Relaxed structures from a DFT study of an O vacancy near the interface of Al2O3 on Ge(001)

They can include metastable forms and reference structures, such as a clean host or a free molecule. Learned potentials proposed many of the starting structures, and made any amorphous part.

A reaction's end (Al52Ge96H6O89), relaxed in r2SCAN:
243
Lattice="11.3521 0 0 0 11.3521 0 0.9681 0.4424 29.8057" pbc="T T T"
O 8.51 8.737 0.084
Ge 5.017 10.547 0.42
Ge 2.055 1.95 0.513
Ge 4.393 4.219 0.478
Ge 7.473 1.398 0.7
Ge 10.58 4.848 0.723
Ge 1.06 6.512 0.814
Ge 7.452 7.426 0.83
Ge 9.87 9.692 0.881
Ge 3.341 0.286 1.875
Ge 5.959 2.903 1.913
Ge 0.278 2.999 1.905
Ge 3.063 5.705 1.956
Ge 5.815 8.766 1.976
Ge 8.833 5.819 2.09
Ge 0.224 8.438 2.073
Ge 8.755 11.38 2.201
Ge 1.749 10.078 3.208
Ge 4.459 7.211 3.329
Ge 10.278 1.51 3.381
Ge 7.331 4.368 3.361
Ge 4.622 1.55 3.491
Ge 1.744 4.257 3.455
Ge 7.321 9.954 3.542
Ge 10.174 7.185 3.616
Ge 0.352 0.079 4.763
Ge 8.789 2.922 4.771
Ge 5.92 5.799 4.773
Ge 3.07 8.63 4.754
Ge 5.964 0.079 4.904
Ge 3.139 2.886 4.893
Ge 0.298 5.691 4.861
Ge 8.753 8.591 4.968
Ge 10.206 4.293 6.245
Ge 4.541 4.36 6.236
Ge 1.689 7.179 6.226
Ge 4.508 9.988 6.233
Ge 10.244 10.045 6.236
Ge 1.721 1.446 6.277
Ge 7.407 1.505 6.262
Ge 7.333 7.136 6.296
Ge 5.951 2.919 7.648
Ge 0.258 8.572 7.648
Ge 0.266 2.871 7.658
Ge 8.784 5.702 7.659
Ge 3.115 5.755 7.65
Ge 5.918 8.58 7.669
Ge 3.125 11.372 7.684
Ge 8.827 11.435 7.675
Ge 4.551 1.459 9.078
Ge 10.22 1.483 9.113
Ge 1.703 4.293 9.066
Ge 7.368 4.304 9.077
Ge 10.201 7.126 9.076
Ge 4.524 7.15 9.079
Ge 1.691 9.956 9.068
Ge 7.378 9.991 9.069
Ge 3.1 2.841 10.499
Ge 8.748 2.878 10.495
Ge 5.96 5.739 10.469
Ge 11.634 5.698 10.495
Ge 3.077 8.519 10.479
Ge 8.759 8.526 10.487
Ge 5.991 11.419 10.515
Ge 11.668 11.4 10.47
Ge 4.563 4.286 11.84
Ge 4.505 9.954 11.826
Ge 10.226 9.973 11.806
Ge 10.177 4.276 11.886
Ge 1.705 7.098 11.943
Ge 1.696 1.412 11.974
Ge 7.384 1.494 11.993
Ge 7.337 7.116 11.96
Ge 11.505 2.799 13.324
Ge 3.143 5.596 13.303
Ge 5.846 8.559 13.303
Ge 11.611 8.586 13.251
Ge 3.196 11.322 13.347
Ge 8.882 11.355 13.274
Ge 5.907 2.952 13.38
Ge 8.785 5.666 13.351
Ge 7.299 10.054 14.575
Ge 1.704 4.119 14.661
Ge 10.184 7.218 14.663
Ge 1.683 9.906 14.741
Ge 4.553 1.453 14.797
Ge 4.52 7.021 14.769
Ge 10.275 1.281 14.9
Ge 7.492 4.178 14.886
Ge 11.734 5.782 15.843
Ge 6.491 0.539 15.944
Ge 2.515 2.167 16.005
Ge 8.602 8.61 15.973
Ge 8.376 2.208 16.147
Ge 6.386 6.006 16.073
Ge 2.813 8.211 16.102
Ge 0.759 11.582 16.285
O 7.514 7.307 16.665
O 1.461 7.007 16.804
H 11.016 5.149 17.05
O 9.114 9.582 17.315
O 3.567 8.998 17.435
H 6.195 11.521 17.382
O 6.186 3.28 17.537
O 2.766 2.778 17.613
H 3.498 11.41 17.552
O 5.93 5.983 17.844
H 3.904 0.578 17.906
O 8.735 2.323 17.942
O 11.855 11.019 17.933
O 6.437 9.259 18.178
Al 1.027 6.793 18.591
Al 6.651 7.514 18.568
Al 5.61 4.447 18.65
Al 4.737 9.198 18.67
Al 7.018 2.352 18.833
Al 1.735 3.357 18.812
O 1.844 5.204 18.848
Al 8.453 9.473 18.953
O 11.355 3.193 19.052
O 5.79 1.212 19.206
O 1.327 8.36 19.191
O 10.764 6.283 19.343
Al 11.793 9.853 19.291
O 8.2 7.708 19.381
Al 9.836 2.267 19.537
O 5.096 7.747 19.619
O 10.149 9.266 19.769
O 4.446 4.766 19.88
O 4.434 10.393 19.94
O 6.777 3.897 19.989
O 7.739 10.651 20.069
O 8.136 1.846 20.191
Al 11.056 4.693 20.161
Al 6.035 11.239 20.214
Al 9.828 7.558 20.334
O 2.475 3.176 20.392
Al 2.773 5.026 20.415
O 10.29 0.769 20.573
O 9.631 3.812 20.667
O 1.379 10.768 20.659
Al 3.1 10.534 21.106
O 3.007 6.634 21.171
Al 8.557 0.368 21.329
Al 5.627 4.461 21.308
O 1.005 5.104 21.292
Al 4.576 7.599 21.32
Al 8.14 3.206 21.399
Al 11.639 0.473 21.659
O 5.66 6.186 21.732
O 11.165 7.506 21.733
O 8.783 7.031 21.805
Al 1.397 6.731 21.944
O 3.436 0.706 22.049
Al 2.717 2.448 21.972
O 3.505 9.058 22.04
O 6.229 11.52 21.989
O 6.242 8.555 22.135
O 4.534 3.347 22.162
Al 7.089 7.022 22.316
O 0.959 1.93 22.363
O 7.186 4.264 22.43
O 8.616 1.791 22.482
O 8.507 10.404 22.683
Al 4.901 0.636 23.086
Al 10.031 7.157 23.064
Al 6.762 9.926 23.125
O 11.274 10.922 23.159
O 2.543 3.296 23.585
O 1.677 6.779 23.616
Al 3.843 9.119 23.794
Al 4.265 3.494 23.919
O 5.108 10.42 23.903
O 7.407 6.48 23.979
Al 9.753 10.303 23.995
Al 0.851 2.716 24.09
Al 8.801 1.897 24.193
Al 7.099 4.626 24.173
O 10.359 5.823 24.227
O 9.974 8.499 24.193
O 4.811 1.852 24.352
O 10.256 2.914 24.408
O 4.427 7.638 24.392
O 7.342 2.799 24.639
O 5.287 4.821 24.579
Al 1.032 10.949 24.582
Al 12.098 5.961 24.736
O 2.571 10.054 24.667
O 7.139 9.162 24.846
O 8.999 11.654 24.974
O 1.286 1.264 25.093
O 12.158 4.274 25.209
Al 9.928 4.417 25.401
Al 7.64 7.513 25.393
Al 4.884 6.394 25.464
O 11.18 10.107 25.586
O 8.15 4.745 25.722
Al 10.7 8.287 25.954
Al 5.157 1.494 26.093
O 6.562 0.411 26.203
O 11.995 7.004 26.162
Al 6.412 10.006 26.288
Al 7.285 3.273 26.394
O 9.039 7.664 26.431
Al 3.231 10.168 26.392
O 3.706 0.599 26.49
O 6.329 6.925 26.483
O 2.745 3.122 26.648
O 3.753 5.906 26.733
Al 8.379 11.73 26.735
Al 2.11 1.464 26.803
O 5.615 3.02 26.849
O 8.452 2.179 27.039
Al 0.888 3.86 26.985
O 2.746 8.522 26.978
O 4.87 9.615 26.967
O 10.423 4.057 27.068
O 1.673 10.981 27.239
Al 2.125 6.849 27.284
O 7.916 9.994 27.328
Al 11.246 10.601 27.447
O 11.929 2.195 27.537
O 9.977 0.425 27.565
Al 3.464 4.359 27.612
O 10.704 8.937 27.667
Al 10.122 2.296 27.807
O 1.768 5.103 27.88
Al 8.971 8.693 27.966
Al 6.382 6.834 28.289
Al 3.865 8.619 28.452
O 6.234 5.192 28.874
O 7.986 7.465 28.898
H 5.556 10.502 28.869
O 2.611 1.359 28.968
O 2.527 7.339 28.986
Al 2.114 11.042 29.008
O 5.23 7.79 29.085
H 10.96 5.027 29.157
O 11.749 10.813 29.323
O 3.947 3.767 29.362
O 9.642 2.582 29.497
O 3.284 9.93 29.468
O 7.323 0.718 29.672

A reaction's end (Al52Ge96H6O89), relaxed in r2SCAN:
243
Lattice="11.3521 0 0 0 11.3521 0 0.9681 0.4424 29.8057" pbc="T T T"
O 8.509 8.738 0.08
Ge 4.999 10.567 0.41
Ge 2.047 1.957 0.52
Ge 4.384 4.228 0.487
Ge 7.461 1.414 0.682
Ge 10.57 4.866 0.721
Ge 1.054 6.525 0.812
Ge 7.442 7.435 0.828
Ge 9.865 9.699 0.877
Ge 3.33 0.303 1.886
Ge 5.951 2.916 1.915
Ge 0.265 3.018 1.909
Ge 3.049 5.718 1.963
Ge 5.798 8.783 1.964
Ge 8.82 5.833 2.094
Ge 0.212 8.448 2.076
Ge 8.742 0.045 2.185
Ge 1.724 10.098 3.212
Ge 4.436 7.237 3.329
Ge 10.25 1.532 3.381
Ge 7.309 4.389 3.365
Ge 4.604 1.576 3.499
Ge 1.724 4.282 3.465
Ge 7.298 9.98 3.534
Ge 10.154 7.205 3.621
Ge 0.319 0.098 4.765
Ge 8.759 2.944 4.777
Ge 5.893 5.823 4.774
Ge 3.042 8.653 4.758
Ge 5.94 0.1 4.909
Ge 3.118 2.913 4.905
Ge 0.273 5.714 4.872
Ge 8.726 8.617 4.967
Ge 1.657 7.21 6.238
Ge 4.471 10.018 6.239
Ge 1.684 1.473 6.272
Ge 7.371 1.533 6.274
Ge 10.171 4.32 6.251
Ge 4.517 4.395 6.255
Ge 7.299 7.164 6.295
Ge 10.205 10.071 6.25
Ge 5.921 2.95 7.673
Ge 11.574 2.888 7.656
Ge 8.748 5.734 7.665
Ge 3.078 5.789 7.667
Ge 5.879 8.607 7.668
Ge 11.574 8.603 7.667
Ge 3.081 11.41 7.687
Ge 8.782 11.465 7.692
Ge 4.494 1.498 9.092
Ge 10.174 1.516 9.13
Ge 1.653 4.311 9.057
Ge 7.351 4.336 9.101
Ge 4.483 7.2 9.095
Ge 10.152 7.159 9.093
Ge 1.641 10.012 9.082
Ge 7.315 10.025 9.078
Ge 3.027 2.871 10.515
Ge 8.73 2.912 10.542
Ge 11.582 5.7 10.487
Ge 5.92 5.772 10.468
Ge 3.041 8.598 10.489
Ge 8.711 8.582 10.495
Ge 11.607 11.441 10.504
Ge 5.919 11.453 10.529
Ge 4.499 4.325 11.824
Ge 10.146 10.036 11.849
Ge 1.647 7.14 11.874
Ge 7.286 7.167 11.946
Ge 4.424 10.041 11.899
Ge 1.614 1.465 12.027
Ge 7.328 1.506 11.994
Ge 10.194 4.274 11.96
Ge 3.116 5.721 13.241
Ge 11.531 8.562 13.201
Ge 5.837 2.97 13.344
Ge 8.75 5.711 13.309
Ge 5.801 8.616 13.304
Ge 3.02 11.358 13.447
Ge 8.822 11.435 13.35
Ge 11.472 2.782 13.502
Ge 1.715 4.309 14.649
Ge 7.24 10.077 14.61
Ge 10.107 7.248 14.658
Ge 4.511 1.462 14.809
Ge 7.41 4.25 14.777
Ge 4.457 7.114 14.756
Ge 1.502 9.849 14.761
Ge 10.018 1.409 15.101
Ge 11.69 5.88 15.857
Ge 6.374 0.5 16.014
Ge 6.282 6.024 16.005
Ge 8.521 8.592 15.992
Ge 2.773 8.282 16.13
H 1.56 0.954 16.152
Ge 3.073 2.935 16.196
Ge 11.711 11.342 16.311
Ge 7.962 2.42 16.37
O 7.469 7.24 16.657
O 1.429 7.066 16.84
H 11.007 5.173 17.041
H 1.824 2.422 17.139
O 9.103 9.497 17.344
O 6.439 3.174 17.408
O 3.577 9.098 17.422
H 5.9 11.47 17.401
O 3.683 3.68 17.721
O 5.809 5.88 17.747
O 11.683 10.911 18.004
O 8.772 2.342 18.053
O 6.478 9.17 18.176
Al 5.324 4.273 18.454
Al 1.017 6.819 18.619
Al 6.612 7.378 18.553
Al 1.97 3.411 18.653
Al 4.774 9.189 18.66
O 1.812 5.228 18.881
Al 7.106 2.44 18.988
O 11.52 3.156 18.991
Al 8.375 9.393 18.965
O 5.817 1.325 19.247
O 1.329 8.359 19.258
O 10.786 6.241 19.354
O 8.158 7.605 19.391
Al 11.722 9.804 19.373
Al 9.947 2.257 19.516
O 5.077 7.718 19.594
O 6.675 3.979 19.768
O 10.083 9.189 19.818
O 4.44 4.838 19.892
O 4.466 10.429 19.889
O 7.734 10.677 20.031
Al 11.236 4.637 20.099
Al 6.045 11.311 20.209
O 8.167 1.906 20.342
O 2.557 3.125 20.29
Al 9.806 7.475 20.335
Al 2.8 5.035 20.442
O 10.32 0.73 20.537
O 9.823 3.752 20.692
O 1.388 10.748 20.675
Al 3.124 10.521 21.074
Al 5.692 4.454 21.181
O 3.031 6.647 21.199
Al 8.593 0.331 21.329
O 1.103 5.059 21.327
Al 4.61 7.566 21.311
Al 8.448 3.132 21.607
Al 11.66 0.476 21.657
O 5.712 6.157 21.727
O 11.19 7.448 21.732
O 8.811 6.999 21.821
Al 2.769 2.433 21.903
O 3.479 0.694 22.013
Al 1.431 6.716 21.964
O 3.554 9.063 22.017
O 6.278 11.526 21.991
O 4.627 3.323 22.102
O 6.266 8.538 22.117
O 1.003 1.933 22.334
Al 7.119 7.011 22.303
O 7.318 4.231 22.357
O 8.851 1.68 22.574
O 8.53 10.357 22.668
Al 4.932 0.627 23.069
Al 10.068 7.132 23.067
Al 6.784 9.904 23.114
O 11.296 10.918 23.158
O 2.61 3.288 23.523
O 1.7 6.8 23.637
Al 4.335 3.48 23.845
Al 3.871 9.107 23.775
O 5.137 10.409 23.89
O 7.436 6.463 23.966
Al 9.779 10.272 23.977
Al 0.926 2.717 24.068
Al 7.146 4.608 24.114
O 10.396 5.802 24.236
O 10.012 8.478 24.193
O 4.843 1.84 24.336
Al 8.884 1.85 24.289
O 10.312 2.912 24.441
O 4.457 7.624 24.378
O 5.339 4.8 24.541
O 7.391 2.775 24.581
Al 1.062 10.936 24.573
Al 12.137 5.949 24.744
O 2.601 10.041 24.656
O 7.158 9.138 24.838
O 9.034 11.583 25.003
O 1.335 1.255 25.071
O 0.89 4.262 25.196
Al 9.95 4.417 25.405
Al 4.912 6.369 25.441
Al 7.662 7.49 25.386
O 11.226 10.088 25.592
O 8.172 4.726 25.691
Al 10.729 8.274 25.955
Al 5.18 1.477 26.077
O 6.587 0.392 26.198
O 12.015 6.987 26.173
Al 7.311 3.252 26.339
Al 6.428 9.985 26.276
O 9.061 7.646 26.425
Al 3.252 10.154 26.383
O 3.731 0.585 26.484
O 6.349 6.904 26.474
O 2.772 3.103 26.67
O 3.776 5.89 26.716
Al 8.399 11.688 26.747
Al 2.135 1.448 26.793
O 5.66 2.996 26.828
O 8.513 2.159 26.936
Al 0.923 3.847 26.973
O 2.763 8.513 26.978
O 4.887 9.602 26.962
O 10.462 4.066 27.062
O 1.696 10.974 27.242
Al 2.147 6.84 27.283
O 7.922 9.966 27.333
Al 11.267 10.586 27.447
O 11.942 2.177 27.51
Al 3.481 4.357 27.616
O 9.987 11.755 27.593
O 10.718 8.923 27.669
Al 10.143 2.286 27.784
O 1.79 5.094 27.881
Al 8.987 8.67 27.962
Al 6.391 6.826 28.281
Al 3.881 8.614 28.451
O 6.218 5.189 28.875
O 7.998 7.448 28.897
H 5.538 10.532 28.855
O 2.613 1.356 28.981
O 2.546 7.33 28.986
Al 2.131 11.035 29.011
O 5.251 7.793 29.082
H 10.958 5.042 29.152
O 11.767 10.799 29.324
O 3.95 3.765 29.37
O 9.605 2.6 29.452
O 3.299 9.921 29.473
O 7.304 0.739 29.656

A reaction's end (Al52Ge96H4O89), relaxed in r2SCAN:
241
Lattice="11.3521 0 0 0 11.3521 0 0.9681 0.4424 29.8057" pbc="T T T"
O 8.518 8.748 0.079
Ge 5.025 10.557 0.417
Ge 2.063 1.961 0.508
Ge 4.401 4.23 0.473
Ge 7.481 1.408 0.697
Ge 10.588 4.859 0.72
Ge 1.068 6.523 0.81
Ge 7.459 7.437 0.825
Ge 9.878 9.702 0.877
Ge 3.348 0.296 1.871
Ge 5.966 2.914 1.909
Ge 0.286 3.009 1.902
Ge 3.07 5.715 1.953
Ge 5.823 8.776 1.974
Ge 8.84 5.829 2.086
Ge 0.231 8.447 2.069
Ge 8.762 0.038 2.198
Ge 1.756 10.087 3.205
Ge 4.466 7.221 3.326
Ge 10.285 1.519 3.378
Ge 7.338 4.377 3.358
Ge 4.628 1.56 3.488
Ge 1.751 4.267 3.452
Ge 7.329 9.963 3.54
Ge 10.181 7.194 3.613
Ge 0.359 0.087 4.761
Ge 8.796 2.93 4.768
Ge 5.927 5.808 4.771
Ge 3.076 8.639 4.752
Ge 5.97 0.087 4.901
Ge 3.146 2.894 4.892
Ge 0.305 5.7 4.859
Ge 8.76 8.599 4.967
Ge 10.213 4.3 6.244
Ge 4.549 4.367 6.235
Ge 1.696 7.187 6.225
Ge 4.513 9.996 6.232
Ge 10.252 10.052 6.235
Ge 1.727 1.453 6.277
Ge 7.414 1.513 6.261
Ge 7.34 7.144 6.296
Ge 5.959 2.927 7.649
Ge 3.122 5.762 7.648
Ge 0.265 8.579 7.648
Ge 0.272 2.878 7.657
Ge 8.791 5.708 7.66
Ge 5.923 8.587 7.667
Ge 3.131 11.38 7.686
Ge 8.833 11.442 7.673
Ge 4.557 1.468 9.079
Ge 10.225 1.49 9.112
Ge 1.71 4.299 9.064
Ge 7.376 4.311 9.08
Ge 10.209 7.132 9.077
Ge 4.531 7.156 9.078
Ge 1.698 9.962 9.071
Ge 7.383 9.998 9.067
Ge 3.107 2.852 10.501
Ge 8.757 2.884 10.501
Ge 5.967 5.746 10.471
Ge 11.642 5.703 10.496
Ge 3.085 8.523 10.48
Ge 8.764 8.533 10.485
Ge 5.998 11.427 10.514
Ge 11.672 11.408 10.471
Ge 4.567 4.299 11.846
Ge 4.513 9.96 11.825
Ge 10.225 9.983 11.803
Ge 10.189 4.281 11.893
Ge 1.714 7.099 11.945
Ge 1.701 1.423 11.973
Ge 7.388 1.502 11.997
Ge 7.345 7.123 11.962
Ge 11.614 8.591 13.239
Ge 11.519 2.809 13.337
Ge 3.149 5.604 13.32
Ge 5.853 8.567 13.306
Ge 3.2 11.33 13.338
Ge 8.884 11.363 13.278
Ge 5.909 2.961 13.384
Ge 8.792 5.671 13.353
Ge 7.303 10.062 14.584
Ge 1.724 4.115 14.689
Ge 10.196 7.226 14.659
Ge 1.685 9.911 14.721
Ge 4.558 1.451 14.794
Ge 4.532 7.037 14.781
Ge 10.283 1.283 14.903
Ge 7.498 4.182 14.89
Ge 11.754 5.801 15.845
Ge 6.483 0.537 15.957
Ge 2.527 2.136 16.027
Ge 8.617 8.619 15.971
Ge 8.38 2.206 16.147
Ge 6.401 6.017 16.075
Ge 2.828 8.25 16.102
Ge 0.767 11.57 16.281
O 7.531 7.316 16.666
O 1.481 7.03 16.804
H 11.026 5.186 17.055
O 9.126 9.596 17.31
O 3.557 9.116 17.406
H 6.132 11.575 17.4
O 6.211 3.313 17.529
O 2.772 2.661 17.664
O 5.935 6.007 17.845
O 8.749 2.336 17.939
O 11.866 11.011 17.929
O 6.437 9.279 18.161
Al 5.627 4.468 18.649
Al 1.043 6.794 18.586
Al 6.654 7.541 18.561
Al 4.736 9.234 18.648
Al 7.035 2.376 18.825
Al 1.748 3.343 18.818
O 1.86 5.195 18.827
Al 8.475 9.489 18.951
O 11.365 3.198 19.052
O 5.814 1.228 19.178
O 1.349 8.357 19.197
O 10.776 6.292 19.335
Al 11.813 9.852 19.29
O 8.204 7.728 19.378
Al 9.846 2.276 19.536
O 5.084 7.78 19.598
O 10.165 9.272 19.763
O 4.454 4.775 19.872
O 4.429 10.437 19.907
O 6.789 3.915 19.986
O 7.75 10.666 20.059
O 8.145 1.863 20.189
Al 11.065 4.701 20.152
Al 6.045 11.261 20.193
Al 9.837 7.565 20.328
O 2.484 3.19 20.4
Al 2.782 5.035 20.406
O 10.295 0.781 20.572
O 9.642 3.825 20.664
O 1.387 10.778 20.655
Al 3.111 10.556 21.091
O 3.016 6.645 21.16
Al 8.559 0.384 21.325
Al 5.635 4.475 21.303
O 1.015 5.121 21.276
Al 4.581 7.616 21.302
Al 8.15 3.221 21.397
Al 11.646 0.484 21.655
O 5.67 6.205 21.71
O 11.172 7.517 21.727
O 8.792 7.04 21.797
Al 1.406 6.745 21.933
O 3.445 0.721 22.044
Al 2.725 2.459 21.975
O 3.521 9.078 22.024
O 6.237 11.537 21.971
O 6.252 8.569 22.123
O 4.545 3.361 22.16
Al 7.097 7.035 22.306
O 0.967 1.94 22.362
O 7.194 4.281 22.426
O 8.622 1.806 22.48
O 8.513 10.419 22.677
Al 4.913 0.653 23.075
Al 10.039 7.169 23.058
Al 6.77 9.938 23.116
O 11.281 10.933 23.155
O 2.552 3.307 23.585
O 1.686 6.788 23.605
Al 3.854 9.137 23.781
Al 4.275 3.508 23.916
O 5.12 10.436 23.891
O 7.413 6.495 23.971
Al 9.76 10.315 23.99
Al 0.858 2.727 24.088
Al 8.809 1.91 24.191
Al 7.107 4.641 24.169
O 10.367 5.836 24.222
O 9.98 8.511 24.187
O 4.822 1.864 24.346
O 10.264 2.926 24.405
O 4.435 7.655 24.383
O 7.351 2.814 24.635
O 5.295 4.837 24.574
Al 1.041 10.961 24.576
Al 12.107 5.973 24.728
O 2.581 10.067 24.658
O 7.146 9.175 24.839
O 9.007 11.666 24.97
O 1.294 1.275 25.09
O 12.165 4.287 25.205
Al 9.937 4.431 25.397
Al 7.648 7.526 25.386
Al 4.89 6.411 25.457
O 11.189 10.118 25.581
O 8.158 4.76 25.717
Al 10.708 8.3 25.948
Al 5.165 1.506 26.087
O 6.571 0.424 26.198
O 12.004 7.017 26.154
Al 6.421 10.019 26.282
Al 7.293 3.287 26.389
O 9.046 7.677 26.425
Al 3.24 10.18 26.384
O 3.714 0.611 26.483
O 6.336 6.94 26.476
O 2.752 3.134 26.645
O 3.76 5.92 26.726
Al 8.387 11.743 26.73
Al 2.118 1.476 26.8
O 5.622 3.033 26.843
O 8.46 2.192 27.034
Al 0.896 3.873 26.981
O 2.754 8.535 26.973
O 4.878 9.627 26.96
O 10.431 4.07 27.064
O 1.681 10.992 27.235
Al 2.132 6.863 27.279
O 7.924 10.006 27.323
Al 11.254 10.612 27.442
O 11.937 2.208 27.534
O 9.985 0.437 27.56
Al 3.472 4.373 27.607
O 10.711 8.948 27.662
Al 10.13 2.308 27.803
O 1.776 5.116 27.875
Al 8.979 8.704 27.961
Al 6.389 6.847 28.282
Al 3.872 8.631 28.447
O 6.239 5.204 28.868
O 7.994 7.477 28.892
H 5.566 10.51 28.866
O 2.619 1.371 28.963
O 2.534 7.352 28.981
Al 2.122 11.053 29.003
O 5.237 7.803 29.079
H 10.969 5.036 29.155
O 11.758 10.824 29.319
O 3.954 3.779 29.357
O 9.648 2.593 29.493
O 3.292 9.942 29.465
O 7.33 0.728 29.669
